Relaxed structures from a DFT study of the gas-phase reaction SiCl(CH3)3 + Si(OH)(OSiH3)3 → Si(OH)(CH3)3 + SiCl(OSiH3)3; second reactant: a molecular model of a lone silanol, surface modeled: silica

They can include metastable forms and fragments. Learned potentials proposed many of the starting structures.

The products' complex (3 C, 1 Cl, 19 H, 4 O and 5 Si atoms, singlet), relaxed in ωB97X-D3(BJ):
32
pbc="F F F"
C 0.411 4.02 0.356
H 0.875 4.583 1.182
H -0.572 4.472 0.147
H 1.04 4.153 -0.539
Si 0.231 2.213 0.793
C 1.922 1.469 1.084
H 2.428 1.977 1.922
H 1.852 0.398 1.33
H 2.565 1.583 0.196
C -0.872 2.018 2.28
H -0.464 2.569 3.143
H -0.973 0.959 2.561
H -1.879 2.413 2.071
Cl -0.187 -1.779 1.284
O -0.516 1.411 -0.465
H 0.072 0.99 -1.102
Si -0.326 -1.815 -0.759
O -1.748 -1.246 -1.215
Si -2.992 -0.256 -0.757
H -2.86 0.15 0.659
H -4.23 -1.065 -0.909
H -3.07 0.909 -1.664
O -0.125 -3.347 -1.23
Si -0.604 -4.828 -0.681
H -1.955 -4.728 -0.074
H 0.364 -5.318 0.33
H -0.633 -5.749 -1.841
O 0.881 -0.936 -1.397
Si 2.49 -1.247 -1.625
H 2.665 -2.207 -2.74
H 3.138 0.043 -1.96
H 3.073 -1.807 -0.381
